Relaxed structures: amorphous Zr46Y20Si19Hf15 oxide

A learned potential made each cell by melting and quenching, and DFT then relaxed it at 0 K.

A cell of the glass, with its volume free (Hf5O65Si7Y6Zr16), relaxed in r2SCAN+rVV10:
99
Lattice="10.7329 0 0 0 10.7329 0 0 0 10.7329" pbc="T T T"
O 8.408 7.377 0.088
O 4.234 8.741 0.15
Hf 9.262 9.276 0.238
O 2.559 0.654 0.397
Zr 5.98 4.94 0.407
O 0.338 8.596 0.553
O 10.204 0.546 0.744
Zr 8.931 3.079 0.76
Hf 6.757 0.723 0.97
O 4.146 4.176 1.004
Zr 0.734 6.676 1.29
O 5.404 2.065 1.483
Y 6.15 8.208 1.69
O 8.249 9.999 1.854
O 7.577 4.442 1.976
O 5.165 6.251 2.003
Y 2.2 9.756 1.951
O 5.424 10.302 1.978
O 7.985 1.845 2.227
O 10.407 2.702 2.416
O 1.847 5.216 2.365
O 9.999 5.494 2.352
Zr 3.839 4.924 2.842
O 1.303 7.799 2.789
Si 8.453 5.498 2.905
O 7.885 7.001 2.885
Zr 9.56 0.548 3.046
O 2.994 0.755 3.278
O 0.498 10.273 3.265
Zr 0.608 4.1 3.502
O 3.64 8.923 3.454
O 2.495 3.234 3.837
O 5.422 4.033 3.868
O 6.078 8.794 3.878
Hf 4.792 10.667 3.85
Zr 7.168 2.933 4.002
O 6.49 0.956 4.336
O 8.479 4.714 4.333
Si 2.628 1.744 4.541
O 8.912 9.756 4.459
Y 0.377 8.396 4.606
O 3.686 6.047 4.653
Zr 7.78 8.052 4.749
O 8.928 1.682 4.791
Zr 4.477 7.921 5.002
O 0.888 6.047 5.13
O 1.266 1.409 5.352
O 0.033 3.763 5.396
O 3.934 1.437 5.491
O 6.313 6.72 5.477
O 9.391 7.136 5.483
O 2.353 8.278 5.795
O 4.795 9.812 5.802
Hf 7.66 0.224 5.861
O 6.704 3.258 5.917
Zr 5.375 4.879 5.877
O 3.388 4.145 6.294
Zr 9.856 5.363 6.384
Hf 2.358 6.101 6.53
O 7.392 9.037 6.5
Zr 10.595 2.194 6.618
O 9.319 0.512 6.999
O 4.3 6.819 7.022
O 0.365 9.315 6.973
Zr 4.552 0.399 7.34
O 6.515 0.989 7.348
Si 1.969 8.962 7.258
O 9.242 3.554 7.402
O 6.268 5.05 7.627
Si 3.001 3.453 7.72
O 0.65 5.525 7.652
O 1.425 3.035 7.812
Y 6.569 7.279 7.812
O 2.761 10.236 7.751
Si 10.181 10.267 7.96
O 3.921 2.244 8.228
Y 7.161 3.11 8.227
O 8.658 6.408 8.246
O 2.036 7.639 8.164
O 5.167 9.07 8.461
O 0.422 0.682 8.557
O 3.024 4.894 8.553
O 9.294 9.497 9.008
Zr 1.108 4.636 9.507
Y 3.691 7.026 9.456
O 5.608 3.47 9.825
Si 8.821 6.124 9.837
O 5.079 0.537 9.904
O 5.8 6.532 9.966
Si 5.251 9.65 9.966
O 10.464 3.177 10.212
O 8.025 4.712 10.219
O 7.836 1.91 10.33
O 10.351 5.836 10.307
Zr 0.912 1.434 10.369
O 2.2 3.09 10.39
O 2.093 6.14 10.641
O 6.78 9.544 10.584
Zr 4.101 2.32 10.69

A cell of the glass, with its volume free (Hf5O66Si6Y8Zr16), relaxed in r2SCAN+rVV10:
101
Lattice="10.9322 0 0 0 10.9322 0 0 0 10.9322" pbc="T T T"
Zr 4.673 2.093 0.303
O 7.134 6.108 0.4
O 4.384 0.054 0.462
O 5.756 3.877 0.461
O 9.72 6.247 0.549
Si 8.343 7.194 0.524
O 0.23 4.004 0.79
O 0.52 8.799 1.25
O 8.989 10.686 1.25
Hf 3.204 9.729 1.441
Si 8.595 1.359 1.475
Si 4.308 7.063 1.552
O 8.486 4.027 1.655
O 4.949 8.583 1.688
Zr 0.159 10.675 1.73
O 2.749 7.348 1.839
O 8.135 8.103 1.817
Y 6.763 9.841 2.019
O 7.079 1.33 2.078
Hf 6.607 4.79 2.078
O 2.043 0.402 2.331
O 4.389 2.312 2.354
Zr 10.186 4.851 2.455
O 5.02 5.98 2.491
O 9.781 1.689 2.592
O 10.356 6.644 3.193
O 1.053 4.155 3.388
Y 1.251 7.874 3.383
O 7.541 6.017 3.511
O 3.004 9.206 3.539
Y 2.523 2.232 3.566
O 5.038 10.75 3.603
O 0.091 9.856 3.673
Zr 5.773 1.791 3.803
O 6.213 3.82 3.819
O 7.645 9.674 4.054
Y 8.681 7.821 4.171
O 9.467 4.034 4.342
Zr 9.428 1.9 4.642
Si 3.968 9.957 4.577
Si 1.418 4.761 4.858
O 4.225 1.971 4.988
O 1.45 6.35 4.993
O 7.46 1.621 5.113
O 0.732 1.788 5.101
Hf 6.524 5.386 5.119
O 2.85 4.113 5.163
Zr 0.698 10.525 5.528
O 2.936 10.879 5.519
O 4.806 8.994 5.553
O 9.719 0.258 5.665
Si 9.476 4.511 5.944
O 7.184 7.222 5.869
O 1.12 8.636 5.853
O 0.397 4.352 6.113
O 4.854 5.957 6.132
O 9.67 6.146 6.167
Y 7.705 10.396 6.194
O 7.788 4.51 6.309
O 9.287 8.688 6.543
O 9.499 2.932 6.645
Hf 0.655 7.03 6.908
Zr 3.927 1.353 6.967
Hf 3.635 4.572 7.035
Zr 5.47 7.807 6.986
O 5.679 0.446 7.138
O 5.074 3.185 7.144
Zr 0.512 2.416 7.273
O 0.865 0.452 7.554
O 2.46 2.891 7.573
O 2.269 6.052 7.588
Y 7.125 2.469 7.662
Zr 8.449 7.394 7.741
O 6.903 9.079 7.857
O 8.256 0.688 8.063
O 6.605 6.539 8.382
O 10.243 6.648 8.544
O 4.381 8.476 8.532
O 3.425 0.171 8.601
O 1.416 8.203 8.555
O 0.071 3.417 9.044
O 4.064 5.167 8.975
O 7.457 4.056 9.166
Zr 5.435 10.461 9.156
Zr 1.599 10.319 9.294
Zr 3.075 7.139 9.375
O 5.688 1.569 9.529
O 10.584 9.538 9.547
Zr 5.932 5.28 9.793
Y 8.712 10.579 9.836
O 8.648 8.014 10.068
Zr 10.922 7.691 10.242
Zr 1.528 4.122 10.27
Y 9.193 3.947 10.42
O 1.509 6.159 10.359
O 2.661 8.979 10.561
O 6.737 10.054 10.583
O 2.972 2.92 10.744
O 0.96 0.405 10.845
O 8.783 1.869 10.888
O 4.489 6.643 10.903

A cell of the glass, with its volume free (Hf5O65Si7Y6Zr16), relaxed in r2SCAN+rVV10:
99
Lattice="10.7558 0 0 0 10.7558 0 0 0 10.7558" pbc="T T T"
O 3.999 1.599 0.071
Zr 3.951 10.088 0.094
O 6.391 2.9 0.237
O 8.768 3.822 0.244
O 5.996 0.167 0.465
O 8.489 6.426 0.511
Zr 1.404 6.572 0.472
Zr 0.911 10.093 0.47
O 5.08 8.488 0.933
O 0.335 8.192 1.002
O 8.089 9.174 1.018
Zr 7.02 4.797 1.181
Si 4.405 7.058 1.332
O 10.078 0.115 1.468
O 1.129 2.945 1.529
O 2.614 10.362 1.517
Zr 5.466 1.925 1.769
Hf 10.009 3.858 1.973
O 0.384 5.727 2.029
O 5.434 6.118 2.127
O 2.986 7.283 2.142
Y 9.432 7.438 2.242
Zr 6.563 9.502 2.374
O 6.003 3.698 2.582
O 8.98 2.377 2.726
O 3.7 1.951 2.816
O 8.462 5.192 2.812
Si 10.142 10.684 3.048
O 6.244 0.628 3.095
Hf 1.874 2.579 3.372
O 7.763 8.372 3.538
O 10.552 9.174 3.48
O 4.921 9.206 3.565
O 0.513 0.954 3.696
O 2.553 4.444 3.775
O 0.038 3.612 3.964
Y 4.698 4.725 4.05
Zr 3.246 8.186 4.028
O 8.868 0.086 4.09
O 9.941 6.815 4.348
Y 4.49 0.565 4.537
Zr 9.129 2.085 4.727
Zr 0.807 5.463 4.71
O 2.684 9.99 4.692
O 4.419 6.795 4.929
O 5.133 2.656 5.073
O 7.893 3.599 5.099
Hf 8.444 5.556 5.081
O 1.907 7.087 5.179
Zr 9.131 8.784 5.159
O 2.464 1.821 5.316
Hf 1.105 0.061 5.653
O 10.05 5.066 6.131
O 7.398 1.47 6.209
O 10.422 1.459 6.207
O 8.132 7.281 6.182
O 0.092 9.151 6.226
O 4.307 4.521 6.378
O 1.84 4.683 6.388
O 6.734 5.307 6.354
Zr 6.329 3.293 6.542
O 5.463 10.427 6.467
O 8.177 9.804 6.602
Zr 3.327 6.35 6.712
Hf 3.068 3.005 6.812
Si 7.045 0.078 6.948
O 3.457 8.58 7.085
O 1.694 0.091 7.508
Si 4.706 9.444 7.634
O 4.773 2.235 7.705
Zr 6.962 6.803 7.791
O 5.929 8.483 8.003
O 1.919 6.623 8.109
Y 0.353 4.976 8.174
Y 1.254 8.697 8.151
O 4.804 6.158 8.254
O 1.782 2.926 8.37
Y 0.035 1.269 8.453
O 6.955 0.234 8.581
O 7.173 3.06 8.622
O 9.828 3.263 8.669
O 8.52 5.728 8.652
O 4.363 10.475 8.859
O 8.225 8.139 9.212
Zr 5.641 1.714 9.449
O 10.34 9.937 9.45
Si 8.536 2.952 9.589
O 10.626 6.845 9.625
O 4.019 3.96 9.717
Si 4.644 5.437 9.691
Si 8.996 6.802 9.782
O 8.793 1.371 9.943
O 2.354 8.936 10.093
Zr 8.355 10.082 10.055
O 1.32 1.14 10.25
O 1.322 4.744 10.334
O 6.136 5.598 10.28
Zr 2.261 2.904 10.414
O 3.699 6.347 10.753

A cell of the glass, with its volume free (Hf5O66Si6Y8Zr16), relaxed in r2SCAN+rVV10:
101
Lattice="10.8407 0 0 0 10.8407 0 0 0 10.8407" pbc="T T T"
O 1.021 1.484 0.099
O 7.425 7.482 0.14
Si 4.622 10.581 0.08
O 2.32 8.089 0.254
O 7.567 4.465 0.435
O 3.881 5.944 0.604
O 10.478 7.926 0.643
O 3.218 0.147 0.779
O 0.075 3.715 0.965
O 5.503 0.655 1.087
Zr 7.55 0.552 1.376
Y 10.189 5.997 1.486
Y 5.631 7.572 1.524
O 9.119 1.964 1.739
O 2.715 3.575 1.659
O 5.686 3.091 1.806
O 9.075 9.97 1.843
O 0.998 9.995 1.859
Zr 3.882 1.967 2.004
O 1.449 6.136 2.187
Si 10.29 2.942 2.265
Zr 1.874 8.047 2.331
Zr 7.179 4.612 2.517
O 8.135 6.396 2.545
O 6.434 9.381 2.546
Zr 3.437 5.269 2.659
O 5.53 5.658 2.657
Si 10.45 9.781 2.68
O 3.7 7.406 2.757
O 9.627 4.246 3.009
O 10.629 8.238 3.22
O 0.45 2.495 3.437
O 2.905 1.099 3.451
O 6.493 0.849 3.748
O 10.461 10.819 3.937
Si 6.176 10.073 3.988
O 4.245 3.621 4.058
Y 8.745 7.656 4.281
O 7.353 3.784 4.37
O 2.001 5.094 4.428
O 2.194 8.626 4.471
O 4.693 9.805 4.56
Hf 1.344 0.963 4.679
Hf 0.113 4.233 4.771
O 7.316 9.492 5.015
O 9.778 5.823 5.062
Zr 6.015 2.475 5.213
Si 3.321 9.458 5.34
Y 8.865 0.267 5.644
O 1.486 2.718 5.7
Zr 3.196 3.905 5.794
O 7.486 6.784 5.84
O 9.629 3.251 5.942
O 2.55 10.752 5.9
Y 1.898 6.884 5.977
O 9.59 8.76 5.984
Hf 8.124 4.88 6.081
O 3.777 5.849 6.167
O 4.29 2.11 6.266
O 7.181 1.475 6.381
O 0.054 0.667 6.481
O 6.168 4.34 6.571
O 3.572 8.489 6.632
O 0.814 4.896 6.831
Zr 7.611 8.445 7.154
Zr 0.099 2.532 7.502
Y 0.013 9.522 7.643
O 6.015 9.635 7.691
O 8.61 10.221 7.651
Hf 5.001 5.554 7.763
O 0.82 7.458 7.773
O 3.648 4.002 7.922
O 8.776 5.098 7.97
O 6.358 7.064 8.185
Zr 3.931 1.963 8.295
O 9.292 1.946 8.505
O 1.922 2.04 8.53
Zr 4.277 8.983 8.533
Y 7.244 0.756 8.634
Zr 10.83 5.81 8.58
O 5.846 2.489 8.704
O 8.922 7.755 8.746
O 2.415 9.859 8.917
O 3.713 6.995 9.008
O 0.226 3.764 9.16
O 4.72 0.218 9.354
O 5.847 5.015 9.556
Zr 7.647 6.072 9.614
O 10.497 10.051 9.742
O 1.645 5.639 10.017
Y 9.264 3.161 10.318
O 9.593 5.579 10.271
O 3.853 2.664 10.446
Si 2.86 6.677 10.406
Zr 1.791 3.233 10.471
O 7.415 1.938 10.645
Hf 5.866 3.284 10.567
Zr 9.03 8.82 10.566
O 7.596 10.303 10.574
Zr 1.438 10.358 10.627
O 4.877 8.997 10.727

A cell of the glass, with its volume free (Hf6O65Si7Y6Zr15), relaxed in r2SCAN+rVV10:
99
Lattice="10.8631 0 0 0 10.8631 0 0 0 10.8631" pbc="T T T"
O 3.118 8.463 0.002
O 9.049 0.505 0.095
O 0.708 0.925 0.276
Hf 5.26 1.769 0.382
O 5.619 7.986 0.442
O 3.269 1.675 0.527
O 7.098 2.663 0.499
O 9.894 2.895 0.931
Hf 3.868 6.896 1.029
O 0.429 9.101 1.051
O 5.869 10.829 1.306
O 4.628 3.465 1.546
O 8.577 5.09 1.563
O 7.998 7.977 1.59
Y 0.202 4.89 1.822
O 2.358 5.859 1.831
Hf 1.844 1.311 1.912
Zr 6.381 4.335 1.906
Y 7.992 0.91 2.075
O 1.772 3.325 2.117
O 2.893 10.505 2.149
Hf 6.281 8.923 2.196
O 10.505 7.08 2.544
O 5.045 5.806 2.614
Si 0.262 8.61 2.578
O 4.322 8.41 2.666
O 7.029 2.651 2.973
Zr 8.544 6.612 3.018
Si 3.075 9.315 3.206
O 1.735 8.401 3.277
Y 3.228 4.527 3.354
O 10.275 9.702 3.42
O 7.401 10.085 3.495
O 9.407 1.66 3.562
O 9.914 4.728 3.819
O 7.242 5.057 3.771
O 6.739 7.602 3.777
O 1.296 1.123 3.851
Hf 8.426 3.302 4.235
O 4.934 3.69 4.556
O 3.425 9.818 4.695
Zr 10.579 0.465 4.777
Zr 5.703 5.999 4.832
O 3.732 6.168 4.943
O 9.009 7.181 5.007
Zr 7.68 8.994 5.219
O 1.333 4.996 5.435
O 7.746 2.016 5.722
Zr 10.188 5.588 5.704
O 8.552 4.376 5.988
O 0.989 10.137 5.993
Si 4.919 3.329 6.135
Si 2.623 9.92 6.102
O 9.313 9.89 6.062
O 6.185 7.61 6.171
O 6.547 10.375 6.164
O 10.44 2.034 6.3
Si 6.834 1.003 6.605
Zr 2.506 6.44 6.596
O 3.442 3.182 6.731
O 5.769 4.597 6.714
O 5.477 1.892 6.806
O 2.605 8.463 6.82
O 3.167 0.351 6.851
O 0.313 6.999 6.879
Y 1.33 3.263 7.094
Zr 8.893 2.947 7.433
Zr 10.715 8.96 7.391
O 10.369 4.531 7.621
O 4.302 6.427 7.68
Si 5.502 7.524 7.657
O 7.781 1.043 7.955
O 2.005 5.239 8.152
O 5.065 8.917 8.284
Zr 3.688 1.406 8.446
O 8.945 8.566 8.414
O 6.569 6.743 8.599
O 7.518 3.858 8.705
O 10.756 10.388 8.88
O 2.08 2.446 8.967
Zr 5.592 4.898 8.977
Zr 0.291 5.981 9.028
Zr 8.568 10.433 9.137
O 0.799 7.97 9.185
O 9.791 2.441 9.346
O 4.706 3.119 9.522
O 3.019 10.537 9.464
O 5.31 0.65 9.57
O 9.281 5.869 9.861
O 7.106 9.567 10.045
Hf 4.831 9.58 10.095
Y 7.741 7.408 10.29
Zr 1.398 9.602 10.255
O 4.124 5.62 10.379
Zr 8.502 4.069 10.509
O 0.809 4.879 10.591
Si 10.19 1.679 10.742
Y 2.781 3.837 10.659
O 6.696 5.202 10.785

A cell of the glass, with its volume free (Hf5O66Si6Y8Zr16), relaxed in r2SCAN+rVV10:
101
Lattice="10.8148 0 0 0 10.8148 0 0 0 10.8148" pbc="T T T"
O 3.746 10.737 0.006
O 4.999 2.959 0.247
O 5.509 6.331 0.176
O 6.345 10.141 0.248
O 1.068 10.189 0.401
O 0.698 2.278 0.501
Zr 1.664 3.994 0.564
O 8.514 5.916 0.733
O 7.504 1.782 0.822
O 9.392 10.645 0.952
O 3.742 7.868 1.319
Si 8.127 0.614 1.731
Si 4.658 3.099 1.814
O 0.573 5.122 1.757
O 10.37 8.028 1.842
O 6.393 8.051 1.947
O 3.03 3.377 2.014
Y 4.819 10.134 1.962
Y 0.485 0.875 2.197
Zr 5.05 6.384 2.168
Y 1.796 7.112 2.175
O 5.558 4.325 2.41
Zr 9.568 6.015 2.451
O 2.669 0.263 2.738
O 4.922 1.69 2.706
O 7.014 10.72 2.725
O 9.065 1.34 2.884
O 3.286 5.959 3.322
O 8.853 4.348 3.502
O 0.371 2.729 3.662
O 1.732 8.609 3.677
O 0.258 6.504 3.906
O 5.882 6.468 4
O 8.767 7.111 4.044
O 8.883 9.652 4.04
Y 6.974 8.457 4.069
Hf 10.524 8.574 4.058
O 4.54 9.3 4.088
Y 2.224 4.042 4.17
O 0.458 10.745 4.275
Si 4.941 1.898 4.384
Si 9.908 3.489 4.363
Zr 2.599 10.196 4.462
Hf 8.107 0.64 4.618
O 4.287 3.343 4.587
Y 6.481 4.421 4.635
O 6.523 2.066 4.744
O 9.209 2.337 5.279
O 4.162 0.806 5.352
Y 3.89 6.669 5.416
O 6.735 10.252 5.409
O 10.649 4.427 5.494
Hf 0.159 1.294 5.825
O 1.93 2.476 5.816
O 2.287 5.259 6.02
Zr 9.57 6.373 6
O 0.039 8.178 6.072
O 7.851 5.346 6.168
O 3.061 8.693 6.249
O 5.279 5.144 6.278
O 5.641 7.836 6.281
O 9.363 0.11 6.389
Zr 5.084 9.76 6.37
O 1.589 10.793 6.571
O 8.335 7.859 6.895
Zr 1.112 4.34 7.321
Zr 6.483 6.358 7.367
Zr 2.83 1.525 7.455
Zr 1.411 8.846 7.464
O 0.356 2.359 7.652
O 10.111 5.477 7.767
O 4.015 10.731 7.842
Zr 8.563 9.692 7.859
O 6.525 9.96 7.942
O 3.006 3.398 8.232
O 1.619 6.819 8.178
O 4.621 6.024 8.54
O 10.606 9.697 8.746
O 5.53 1.869 8.873
O 8.4 0.854 8.959
O 6.816 4.284 9.067
O 7.415 6.743 9.145
O 1.898 0.833 9.197
Zr 4.69 4.093 9.309
O 2.458 9.014 9.302
Hf 5.356 10.701 9.431
Y 10.474 1.469 9.505
Si 0.823 6.394 9.524
O 0.828 4.75 9.572
Zr 8.771 5.339 9.615
O 5.115 8.527 9.555
Zr 7.365 2.376 9.761
O 9.181 3.341 9.794
O 10.191 7.031 9.851
O 8.419 8.966 9.914
Zr 3.731 7.127 10.046
Si 2.308 10.395 10.166
O 3.323 4.987 10.583
Zr 6.738 8.034 10.707
O 1.684 6.991 10.761
Hf 10.19 8.97 10.775
